Relaxed structures from a DFT study of In on Al's site near the interface of amorphous Al2O3 on amorphous InGaZn4O7

They can include metastable forms and reference structures, such as a clean host or a free molecule. Learned potentials proposed many of the starting structures, and made any amorphous part.

A periodic cell (Al51Ga11In12O155Zn44), relaxed in r2SCAN:
273
Lattice="11 0 0 0 11 0 0 0 25.5228" pbc="T T T"
Al 3.614 1.347 0.046
Zn 3.555 4.386 0.063
Zn 0.545 1.333 0.174
O 5.509 3.896 0.185
O 8.549 7.742 0.173
Al 10.665 4.579 0.364
Zn 2.24 6.944 0.367
Zn 5.075 8.626 0.39
Ga 6.637 0.49 0.523
Zn 10.501 7.897 0.473
O 6.994 9.721 0.584
In 7.545 5.807 0.685
O 3.193 8.831 0.792
Zn 8.61 2.297 1.425
O 5.989 7.195 1.439
O 2.975 5.592 1.453
O 3.948 1.867 1.702
O 10.424 1.558 1.815
O 6.868 1.354 2.126
O 7.76 3.966 2.075
O 0.862 7.591 2.12
In 7.741 8.438 2.119
O 10.839 4.463 2.155
In 5.703 3.188 2.276
Zn 4.448 6.507 2.395
Zn 1.342 5.69 2.599
O 8.651 6.576 2.563
Zn 2.366 8.879 2.622
Zn 10.699 10.879 2.726
O 9.549 9.345 2.926
Ga 3.053 0.95 3.048
O 1.666 10.671 3.015
Zn 0.327 2.758 3.176
O 4.857 4.862 3.321
In 8.957 4.802 3.641
Zn 10.492 7.689 3.567
O 3.789 7.904 3.627
O 6.96 9.605 3.627
O 2.157 2.415 3.81
O 4.386 10.973 3.832
Zn 6.295 0.628 3.864
O 5.501 2.509 4.367
Zn 5.291 8.933 4.411
O 1.952 5.448 4.46
Ga 8.65 10.033 4.572
O 10.288 0.175 4.741
O 10.214 3.351 4.724
In 3.428 3.822 4.679
Zn 5.76 5.719 4.817
O 0.932 8.398 4.886
O 9.969 6.294 5.015
Zn 2.601 7.285 5.079
Zn 1.053 10.356 5.064
O 7.681 0.449 5.344
O 7.583 4.995 5.28
O 6.375 7.372 5.501
Zn 4.273 0.458 5.726
O 8.947 8.644 5.742
In 0.39 4.808 5.772
Zn 9.462 1.554 5.909
Ga 8.152 6.87 5.864
O 4.662 4.646 6.087
O 2.406 0.181 6.17
In 6.463 3.215 6.163
O 5.139 9.739 6.175
In 10.755 7.98 6.63
O 1.846 3.538 6.675
O 3.259 7.711 6.832
Zn 6.669 10.811 6.911
O 5.374 1.453 7.007
Zn 1.547 1.606 7.057
O 8.235 2.45 7.132
Zn 5.31 8.125 7.177
O 0.595 6.171 7.413
Zn 2.746 9.56 7.41
O 10.729 1.419 7.611
O 8.787 6.93 7.688
O 0.77 9.411 7.665
Zn 4.711 5.089 7.972
O 6.299 4.037 8.187
Zn 2.345 6.78 8.241
O 5.643 6.755 8.444
Zn 9.792 2.858 8.517
Ga 2.016 3.776 8.548
O 6.829 9.717 8.475
Zn 4.233 1.169 8.574
Zn 7.064 2.325 8.731
Zn 7.355 5.654 8.724
O 3.843 10.266 8.844
Zn 0.114 10.848 8.764
O 2.551 2.06 8.947
Zn 10.326 5.755 8.957
O 3.143 5.1 9.092
In 8.379 8.522 9.118
O 8.843 4.491 9.22
O 0.419 4.014 9.401
O 5.749 1.447 9.841
O 9.557 10.111 9.758
O 2.427 7.639 9.905
O 8.664 2.052 10.098
Zn 5.685 10.277 10.078
O 7.579 7.053 10.343
O 10.498 7.131 10.308
Zn 5.576 7.264 10.303
O 1.171 10.993 10.418
In 2.876 9.583 10.63
Ga 8.576 0.342 10.779
Ga 8.438 3.748 10.934
Ga 1.128 7.285 11.145
In 2.22 1.688 11.165
Zn 3.467 5.175 11.16
O 4.825 8.808 11.158
Ga 5.425 2.489 11.304
O 3.748 3.25 11.444
O 6.665 3.866 11.35
Zn 0.394 4.403 11.367
O 7.1 10.545 11.396
O 3.806 0.315 11.525
Zn 10.841 9.91 11.588
Zn 8.983 6.904 11.711
O 9.57 4.923 11.786
O 5.007 6.116 11.824
O 0.583 2.637 12.122
O 1.685 5.72 12.058
O 1.357 8.831 12.103
O 9.669 0.306 12.275
O 9.281 8.644 12.564
Zn 6.416 5.253 12.761
Zn 4.845 7.842 12.884
Ga 10.124 1.867 13.034
Zn 7.668 9.683 13.001
O 5.598 1.736 13.13
O 8.538 2.836 13.128
Al 4.153 0.553 13.218
O 2.866 1.63 13.627
O 7.974 6.194 13.582
Zn 9.282 4.805 13.737
O 3.233 7.309 13.751
Zn 4.222 3.187 13.941
Al 2.041 6.027 13.967
O 6.374 8.394 14.049
Zn 10.465 8.568 14.029
Zn 1.434 2.858 14.135
Ga 7.074 2.407 14.183
O 2.754 4.413 14.233
O 4.29 10.106 14.192
O 6.212 4.087 14.384
O 0.57 7.03 14.402
O 10.891 4.31 14.476
O 10.867 1.658 14.649
O 0.758 9.927 14.613
O 7.153 10.734 14.62
In 2.536 8.954 14.711
Al 7.614 7.392 14.871
Al 5.726 9.799 15.236
Al 0.156 0.249 15.582
O 9.085 8.07 15.622
O 7.702 1.925 15.868
O 4.308 2.933 15.929
Al 6.086 4.949 15.989
Al 7.966 0.209 16.088
O 4.452 5.537 16.078
O 1.996 5.944 16.126
Al 0.43 6.73 16.144
O 9.598 10.594 16.124
Al 10.857 3.944 16.171
Al 3.061 4.312 16.158
O 6.871 6.53 16.172
O 1.517 3.252 16.299
O 5.269 0.152 16.577
O 3.191 8.417 16.608
O 6.328 8.944 16.693
O 10.22 5.603 16.754
O 0.953 0.55 17.034
O 7.469 4.286 16.969
Al 9.769 9.038 16.951
Al 4.786 1.768 17.109
O 0.381 8.281 17.057
O 9.833 3.062 17.241
Al 3.48 6.419 17.385
Al 7.954 2.645 17.527
Al 1.634 2.007 17.564
Al 8.675 5.4 17.645
O 7.623 0.004 17.826
Al 6.409 7.492 17.782
Al 1.979 8.674 17.865
O 3.277 1.544 18.026
O 3.158 4.622 17.982
Al 5.999 10.237 18.002
O 6.112 2.453 18.151
O 5.011 6.575 18.415
O 7.779 6.627 18.564
O 2.403 7.167 18.631
O 9.464 9.426 18.665
O 2.223 10.048 18.893
O 8.806 1.901 19.023
O 1.069 2.931 18.955
Al 10.197 3.091 19.123
O 5.944 8.821 19.093
Al 8.891 0.136 19.229
O 9.144 4.581 19.196
Al 3.318 0.361 19.322
O 5.079 0.16 19.365
Al 2.506 4.165 19.527
Al 5.695 3.112 19.718
O 6.419 4.704 20.062
O 1.112 5.287 20.075
Al 5.155 5.944 20.055
Al 9.982 8.51 20.073
O 3.917 3.077 20.172
Al 8.121 5.648 20.199
O 0.71 8.407 20.167
O 10.661 0.249 20.285
Al 1.998 6.953 20.341
O 9.304 7.004 20.486
Al 1.163 10.142 20.458
O 3.549 5.57 20.648
Al 5.021 8.639 20.589
O 7.758 10.818 20.586
O 2.421 0.426 20.846
Al 6.107 0.344 20.891
O 10.506 3.026 20.968
O 3.291 8.331 20.992
O 5.929 2.079 21.148
O 5.838 7.147 21.192
Al 0.531 4.374 21.44
Al 10.736 1.427 21.689
O 9.512 9.188 21.664
O 5.29 9.979 21.679
Al 4.297 2.611 21.884
O 2.139 3.784 22.067
O 8.33 5.567 22.058
O 1.808 6.639 22.154
Al 9.012 7.312 22.21
Al 8.405 10.487 22.249
O 0.936 10.063 22.402
Al 3.261 5.33 22.52
Al 2.337 0.317 22.628
O 9.228 1.131 22.551
O 3.967 1.136 22.802
O 4.697 4.077 22.841
Al 2.953 8.064 22.762
O 6.825 0.324 23.008
O 1.053 1.614 22.972
O 10.75 4.833 22.979
O 7.608 7.954 23.01
Al 5.957 7.215 23.09
O 4.192 6.824 23.17
O 10.414 7.497 23.305
O 7.533 3.382 23.413
Al 8.929 4.592 23.361
Al 10.603 9.308 23.41
Al 5.061 10.551 23.407
O 3.247 9.837 23.508
Al 7.886 1.664 23.565
Al 0.794 6.357 23.675
Al 1.633 3.271 23.787
O 8.954 9.947 23.92
Al 6.026 4.224 24.019
O 2.264 5.098 24.114
O 5.734 8.861 24.109
O 6.52 5.886 24.226
O 1.917 7.863 24.242
Al 7.686 8.884 24.567
O 3.013 2.738 24.767
Al 2.107 9.561 25.029
O 5.04 0.401 25.103
O 0.384 3.17 25.116
O 9.055 4.728 25.145
O 0.283 9.536 25.128
O 8.006 1.47 25.288
O 2.168 0.319 25.5
O 0.325 6.147 25.451

A periodic cell (Al51Ga11In12O155Zn44, charge +1, net moment 1 μB), relaxed in HSE06:
273
Lattice="11 0 0 0 11 0 0 0 25.5228" pbc="T T T"
Al 3.629 1.34 0.006
Zn 0.569 1.349 0.147
Zn 3.55 4.365 0.052
O 5.506 3.878 0.169
O 8.574 7.749 0.165
Al 10.688 4.582 0.334
Zn 2.236 6.96 0.369
Zn 5.1 8.629 0.384
Ga 6.655 0.489 0.504
Zn 10.523 7.896 0.454
O 7.026 9.724 0.56
In 7.586 5.824 0.687
O 3.206 8.829 0.769
Zn 8.626 2.304 1.394
O 2.992 5.597 1.426
O 6.017 7.203 1.426
O 3.952 1.867 1.663
O 10.45 1.571 1.79
O 6.878 1.364 2.097
O 7.785 3.978 2.059
O 10.87 4.47 2.117
O 0.88 7.593 2.113
In 7.762 8.447 2.102
In 5.735 3.197 2.248
Zn 4.462 6.519 2.37
Zn 1.363 5.688 2.582
O 8.651 6.58 2.551
Zn 2.382 8.896 2.6
Zn 10.704 10.899 2.713
O 9.559 9.357 2.91
Ga 3.073 0.973 3.025
O 1.685 10.693 2.998
Zn 0.344 2.784 3.162
O 4.885 4.873 3.287
In 8.971 4.817 3.632
Zn 10.514 7.716 3.566
O 3.802 7.916 3.612
O 6.977 9.612 3.597
O 4.399 0.016 3.834
Zn 6.309 0.657 3.85
O 2.194 2.443 3.792
O 5.551 2.549 4.336
Zn 5.315 8.947 4.392
O 1.972 5.452 4.453
In 3.468 3.852 4.615
Ga 8.653 10.037 4.551
O 10.284 0.188 4.726
O 10.242 3.401 4.699
Zn 5.795 5.704 4.802
O 0.946 8.421 4.89
O 9.988 6.311 5.005
Zn 1.059 10.383 5.028
Zn 2.61 7.302 5.062
O 7.683 0.438 5.337
O 7.611 5.011 5.274
O 6.384 7.372 5.482
Zn 4.244 0.44 5.73
O 8.966 8.649 5.712
In 0.409 4.832 5.762
Ga 8.166 6.887 5.843
Zn 9.446 1.52 5.934
O 4.661 4.644 6.061
O 2.375 0.197 6.182
In 6.463 3.218 6.154
O 5.136 9.732 6.163
In 10.76 7.993 6.612
O 1.792 3.555 6.728
O 3.234 7.71 6.837
Zn 6.637 10.83 6.896
O 5.345 1.474 6.987
Zn 1.519 1.629 7.064
O 8.222 2.45 7.125
Zn 5.265 8.087 7.122
O 0.575 6.19 7.415
Zn 2.714 9.568 7.401
O 10.716 1.398 7.648
O 8.774 6.981 7.678
O 0.754 9.38 7.706
Zn 4.71 5.102 7.951
O 6.306 4.059 8.159
Zn 2.316 6.801 8.263
O 5.645 6.771 8.438
Zn 9.786 2.857 8.524
O 6.849 9.824 8.507
Zn 4.216 1.197 8.57
Ga 1.993 3.791 8.582
Zn 7.052 2.345 8.725
Zn 7.368 5.684 8.671
O 3.825 10.295 8.815
Zn 0.105 10.819 8.806
O 2.538 2.086 9.008
Zn 10.35 5.783 8.989
O 3.146 5.111 9.093
In 8.342 8.57 9.075
O 8.851 4.52 9.196
O 0.419 4.046 9.458
O 5.731 1.482 9.837
O 9.545 10.096 9.789
O 2.434 7.672 9.929
O 8.655 2.071 10.104
Zn 5.706 10.329 10.104
O 7.604 7.099 10.32
Zn 5.6 7.284 10.298
O 10.572 7.103 10.398
O 1.173 10.965 10.477
In 2.909 9.619 10.585
Ga 8.596 0.356 10.789
Ga 8.429 3.784 10.888
Zn 3.494 5.172 11.144
O 4.834 8.83 11.147
In 2.208 1.691 11.195
Ga 1.192 7.303 11.204
Ga 5.429 2.488 11.315
O 6.673 3.86 11.367
Zn 0.388 4.439 11.419
O 7.105 10.614 11.435
O 3.819 0.34 11.513
O 3.764 3.264 11.523
Zn 8.995 6.932 11.691
Zn 10.866 9.914 11.698
O 9.542 4.922 11.794
O 5.015 6.136 11.824
O 1.726 5.743 12.118
O 0.577 2.654 12.154
O 1.473 8.852 12.19
O 9.684 0.343 12.284
O 9.296 8.66 12.581
Zn 6.418 5.252 12.762
Zn 4.821 7.85 12.868
Zn 7.65 9.689 13.006
O 5.586 1.74 13.145
Ga 10.105 1.895 13.063
Al 4.149 0.568 13.208
O 8.525 2.852 13.198
O 2.82 1.61 13.584
O 7.954 6.204 13.605
Zn 9.252 4.788 13.737
Zn 4.188 3.187 13.901
O 3.281 7.32 13.882
Al 2.074 6.041 14.001
O 6.334 8.397 14.041
Zn 1.419 2.862 14.133
Ga 7.046 2.414 14.203
Zn 10.317 8.493 14.156
O 4.222 10.111 14.171
O 2.739 4.422 14.292
In 2.331 9.045 14.348
O 6.183 4.087 14.4
O 10.902 4.362 14.475
O 0.635 7.079 14.487
O 0.562 9.976 14.543
O 7.102 10.703 14.645
O 10.81 1.726 14.71
Al 7.534 7.383 14.878
Al 5.657 9.782 15.227
Al 0.07 0.273 15.597
O 8.98 8.082 15.651
O 7.652 1.904 15.887
O 4.245 2.844 15.886
Al 6.106 4.919 16.007
Al 7.893 0.19 16.109
Al 10.821 3.884 16.139
Al 3.051 4.228 16.161
O 4.46 5.417 16.195
O 2.081 5.989 16.249
O 6.811 6.52 16.181
Al 0.481 6.689 16.214
O 9.537 10.596 16.169
O 1.488 3.24 16.32
O 2.806 8.861 16.515
O 5.235 0.128 16.586
O 6.175 8.89 16.696
O 10.239 5.562 16.751
O 0.933 0.532 17.016
O 7.501 4.283 16.959
Al 9.69 9.027 16.975
Al 4.768 1.747 17.105
O 0.26 8.206 17.137
O 9.818 3.035 17.251
Al 7.946 2.638 17.524
Al 1.621 1.974 17.572
Al 3.515 6.135 17.574
Al 8.712 5.373 17.66
Al 6.388 7.449 17.795
O 7.569 10.948 17.837
O 3.272 1.543 18.04
Al 5.947 10.198 18.007
O 6.094 2.464 18.132
O 3.135 4.456 18.051
Al 1.745 8.68 18.069
O 5.045 6.478 18.478
O 7.798 6.608 18.557
O 2.51 7.196 18.588
O 9.428 9.431 18.681
O 2.246 10.104 18.906
O 8.774 1.877 19.013
O 1.052 2.859 18.988
Al 10.184 3.052 19.129
O 5.923 8.775 19.091
Al 8.85 0.116 19.222
O 9.164 4.562 19.202
O 5.093 0.146 19.381
Al 3.344 0.391 19.355
Al 2.483 4.03 19.613
Al 5.718 3.076 19.726
O 1.149 5.277 20.038
O 0.754 8.455 19.954
Al 10.005 8.504 20.048
O 6.457 4.658 20.09
Al 5.212 5.896 20.129
O 3.948 3.02 20.217
Al 8.154 5.637 20.201
O 10.669 0.27 20.285
Al 2.115 6.883 20.325
O 9.359 6.987 20.476
Al 1.168 10.194 20.458
Al 5.037 8.606 20.598
O 7.766 10.779 20.593
O 3.577 5.548 20.653
Al 6.127 0.308 20.916
O 2.439 0.449 20.864
O 10.489 3.046 20.97
O 3.311 8.287 20.971
O 5.977 2.049 21.153
O 5.874 7.131 21.21
Al 0.504 4.415 21.419
O 9.56 9.175 21.641
Al 10.741 1.447 21.681
O 5.295 9.946 21.681
Al 4.374 2.569 21.913
O 2.112 3.797 22.009
O 8.343 5.577 22.046
O 1.812 6.637 22.119
Al 9.037 7.312 22.198
Al 8.443 10.474 22.241
O 0.97 10.028 22.363
O 9.237 1.127 22.535
Al 3.27 5.309 22.519
Al 2.356 0.307 22.636
Al 2.97 8.046 22.747
O 4 1.107 22.813
O 4.714 4.06 22.84
O 1.065 1.603 22.948
O 6.843 0.302 22.99
O 10.743 4.852 22.962
O 7.635 7.957 22.999
Al 5.982 7.209 23.102
O 4.21 6.804 23.151
O 10.437 7.491 23.286
O 7.545 3.382 23.404
Al 8.928 4.604 23.358
Al 10.638 9.291 23.394
Al 5.079 10.52 23.408
Al 7.892 1.659 23.54
O 3.266 9.813 23.486
Al 1.637 3.267 23.746
Al 0.812 6.351 23.658
O 8.992 9.936 23.897
Al 6.043 4.223 24.025
O 2.267 5.079 24.075
O 5.755 8.842 24.101
O 6.549 5.879 24.227
O 1.939 7.845 24.216
Al 7.718 8.884 24.555
O 3.014 2.728 24.728
Al 2.13 9.55 25.001
O 5.055 0.379 25.095
O 0.392 3.176 25.072
O 9.071 4.736 25.135
O 0.314 9.52 25.098
O 8.012 1.469 25.259
O 2.182 0.316 25.436
O 0.347 6.148 25.428

A periodic cell (Al51Ga11In12O155Zn44, charge +1, net moment 1 μB), relaxed in HSE06:
273
Lattice="11 0 0 0 11 0 0 0 25.5228" pbc="T T T"
Al 3.622 1.339 0.001
Zn 3.55 4.359 0.034
Zn 0.566 1.344 0.161
O 5.494 3.839 0.161
O 8.58 7.754 0.183
Al 10.7 4.574 0.324
Zn 2.25 6.961 0.355
Zn 10.533 7.881 0.444
Zn 5.105 8.632 0.385
Ga 6.65 0.491 0.504
O 7.024 9.725 0.569
In 7.598 5.827 0.673
O 3.208 8.83 0.762
Zn 8.618 2.302 1.406
O 3.003 5.597 1.41
O 6.025 7.198 1.432
O 3.936 1.855 1.665
O 10.441 1.557 1.801
O 7.767 3.986 2.049
O 6.869 1.361 2.105
O 10.877 4.463 2.106
O 0.879 7.584 2.1
In 7.755 8.448 2.113
In 5.715 3.19 2.254
Zn 4.465 6.512 2.371
Zn 1.372 5.68 2.561
O 8.677 6.585 2.561
Zn 2.376 8.888 2.591
Zn 10.689 10.892 2.745
O 9.544 9.346 2.946
Ga 3.061 0.96 3.03
O 1.675 10.679 3.009
Zn 0.336 2.783 3.15
O 4.862 4.864 3.301
Zn 10.491 7.678 3.531
In 8.934 4.812 3.635
O 3.797 7.909 3.612
O 6.967 9.589 3.63
O 4.394 0.01 3.84
O 2.178 2.43 3.799
Zn 6.306 0.649 3.861
O 5.55 2.543 4.348
O 1.957 5.453 4.44
Zn 5.304 8.928 4.423
In 3.439 3.845 4.635
Ga 8.646 10.007 4.591
O 10.204 3.391 4.677
O 10.275 0.164 4.755
Zn 5.76 5.692 4.821
O 0.921 8.387 4.87
O 9.957 6.31 5.029
Zn 1.048 10.342 5.045
Zn 2.602 7.302 5.059
O 7.582 5.002 5.279
O 7.679 0.424 5.358
O 6.342 7.35 5.534
Zn 4.229 0.42 5.732
In 0.379 4.824 5.725
O 8.917 8.634 5.794
Zn 9.411 1.529 5.933
Ga 8.12 6.856 5.89
O 4.638 4.63 6.087
O 2.365 0.164 6.197
In 6.438 3.21 6.184
O 5.115 9.719 6.192
In 10.746 7.938 6.587
O 1.78 3.557 6.656
O 3.214 7.713 6.841
Zn 6.629 10.811 6.911
O 5.349 1.45 6.984
Zn 1.498 1.631 7.007
O 8.192 2.454 7.159
Zn 5.248 8.083 7.18
O 0.547 6.134 7.42
Zn 2.705 9.565 7.459
O 10.688 1.431 7.603
O 8.705 6.9 7.72
O 0.727 9.343 7.664
Zn 4.686 5.123 7.976
O 6.264 4.056 8.194
Zn 2.301 6.785 8.25
Ga 1.974 3.821 8.5
O 5.591 6.783 8.535
O 6.79 9.784 8.524
Zn 4.261 1.158 8.559
Zn 9.725 2.84 8.566
Zn 0.007 10.807 8.661
O 2.566 2.096 8.838
Zn 7.04 2.385 8.8
Zn 7.31 5.647 8.818
Zn 10.26 5.717 8.945
O 3.812 10.288 8.902
O 3.108 5.103 9.1
In 8.293 8.526 9.066
O 8.801 4.476 9.34
O 0.41 3.94 9.44
O 9.463 10.12 9.737
O 5.7 1.478 9.91
O 2.441 7.647 9.918
O 8.601 2.061 10.149
Zn 5.689 10.281 10.143
O 10.497 7.109 10.259
O 1.135 10.954 10.286
O 7.537 7.122 10.388
Zn 5.512 7.305 10.406
In 2.835 9.597 10.663
Ga 8.53 0.361 10.839
In 2.149 1.688 10.883
Ga 8.428 3.744 11.102
Ga 1.115 7.226 11.087
Ga 5.385 2.598 11.314
Zn 3.465 5.158 11.254
O 4.746 8.868 11.262
O 6.621 3.968 11.376
Zn 0.388 4.347 11.383
Zn 10.756 9.88 11.376
O 3.659 3.214 11.463
O 7.093 10.527 11.496
O 3.584 0.391 11.647
Zn 9.003 6.989 11.666
O 9.618 4.96 11.86
O 4.941 6.19 11.95
O 1.258 8.788 12.034
O 1.654 5.702 12.079
O 9.759 0.347 12.232
O 0.745 2.568 12.19
O 9.417 8.666 12.586
Zn 6.47 5.39 12.8
Ga 10.168 1.908 12.996
O 8.532 2.758 12.955
Zn 4.631 7.932 13.034
Zn 7.761 9.57 13.04
O 5.61 1.813 13.133
Al 4.266 0.566 13.215
O 8.033 6.267 13.64
Zn 0.062 8.728 13.705
Zn 9.765 5.492 13.785
O 2.941 7.248 13.815
Zn 1.653 2.759 14.052
Zn 4.413 3.191 14.133
Al 1.756 5.799 14.052
O 6.321 8.275 14.09
O 4.4 10.072 14.113
Ga 7.175 2.516 14.151
O 2.898 4.346 14.241
O 3.101 1.393 14.269
O 0.265 4.421 14.303
O 0.222 6.919 14.302
O 6.255 4.14 14.379
O 0.802 10.294 14.469
O 10.724 1.952 14.738
O 7.211 10.576 14.657
Al 7.571 7.346 14.983
Al 5.758 9.675 15.199
In 2.686 10.528 15.393
Al 0.003 0.42 15.519
O 7.714 1.881 15.822
O 8.928 8.046 15.849
Al 10.875 3.772 15.928
O 1.858 5.939 15.984
Al 7.931 0.162 16.102
O 4.623 3.197 16.147
Al 3.017 4.425 16.141
Al 5.966 4.81 16.076
O 4.39 5.677 16.133
Al 0.288 6.736 16.081
O 1.594 3.255 16.243
O 9.618 10.654 16.216
O 6.862 6.394 16.259
O 5.267 0.17 16.545
O 10.102 5.473 16.498
O 3.11 8.969 16.55
O 1.231 0.612 16.706
O 6.188 8.853 16.712
O 7.442 4.188 16.975
O 0.353 8.252 17.03
Al 9.752 9.043 16.976
Al 4.917 1.797 17.174
O 9.94 2.957 17.157
Al 1.729 2.06 17.522
Al 8.037 2.604 17.502
Al 8.61 5.398 17.52
Al 3.621 6.267 17.63
Al 6.451 7.438 17.822
Al 1.952 8.729 17.802
O 7.592 10.91 17.822
O 3.347 1.534 17.982
O 3.094 4.606 17.999
Al 5.952 10.169 17.982
O 6.234 2.359 18.241
O 5.125 6.459 18.531
O 7.836 6.599 18.584
O 2.51 7.252 18.56
O 9.509 9.429 18.692
O 2.085 10.13 18.848
O 1.129 2.87 18.942
O 8.887 1.846 18.952
Al 10.261 3.071 19.046
O 9.201 4.55 19.059
O 5.971 8.768 19.107
Al 8.892 0.098 19.228
O 5.053 0.09 19.344
Al 3.301 0.338 19.298
Al 2.559 4.133 19.608
Al 5.802 3.071 19.768
O 1.166 5.304 20.023
O 6.526 4.648 20.113
O 0.758 8.399 20.145
Al 10.026 8.478 20.07
O 4.003 3.059 20.157
Al 8.242 5.597 20.15
Al 5.269 5.877 20.185
O 10.667 0.256 20.293
Al 2.04 6.979 20.306
O 9.41 6.948 20.481
Al 1.149 10.158 20.465
O 3.608 5.543 20.631
Al 5.064 8.597 20.603
O 7.768 10.812 20.58
O 2.458 0.395 20.839
Al 6.108 0.293 20.861
O 10.524 3.054 20.902
O 3.332 8.3 20.96
O 5.961 2.017 21.173
O 5.894 7.136 21.243
Al 0.54 4.409 21.391
O 9.514 9.159 21.636
Al 10.737 1.461 21.656
O 5.318 9.947 21.677
Al 4.338 2.578 21.885
O 2.158 3.787 21.976
O 8.378 5.54 22.023
O 1.845 6.624 22.112
Al 9.041 7.287 22.195
Al 8.438 10.488 22.237
O 0.952 10.054 22.389
O 9.239 1.144 22.528
Al 3.281 5.316 22.499
Al 2.352 0.308 22.619
Al 2.99 8.044 22.739
O 3.986 1.115 22.797
O 4.726 4.059 22.819
O 1.07 1.627 22.905
O 10.78 4.814 22.948
O 6.858 0.287 23.022
O 7.656 7.905 23.043
Al 5.992 7.2 23.126
O 4.221 6.8 23.155
Al 8.95 4.58 23.346
O 10.451 7.48 23.273
O 7.553 3.372 23.408
Al 10.635 9.285 23.396
Al 5.089 10.529 23.4
O 3.275 9.812 23.474
Al 7.897 1.651 23.553
Al 0.83 6.344 23.643
Al 1.634 3.266 23.727
O 8.995 9.938 23.894
Al 6.043 4.2 24.023
O 2.275 5.068 24.056
O 5.766 8.841 24.102
O 6.539 5.857 24.245
O 1.949 7.843 24.203
Al 7.726 8.885 24.561
O 3.006 2.723 24.718
Al 2.131 9.548 24.987
O 5.051 0.382 25.091
O 0.394 3.161 25.067
O 9.085 4.739 25.122
O 0.315 9.503 25.102
O 8.018 1.467 25.273
O 2.175 0.312 25.426
O 0.363 6.138 25.414
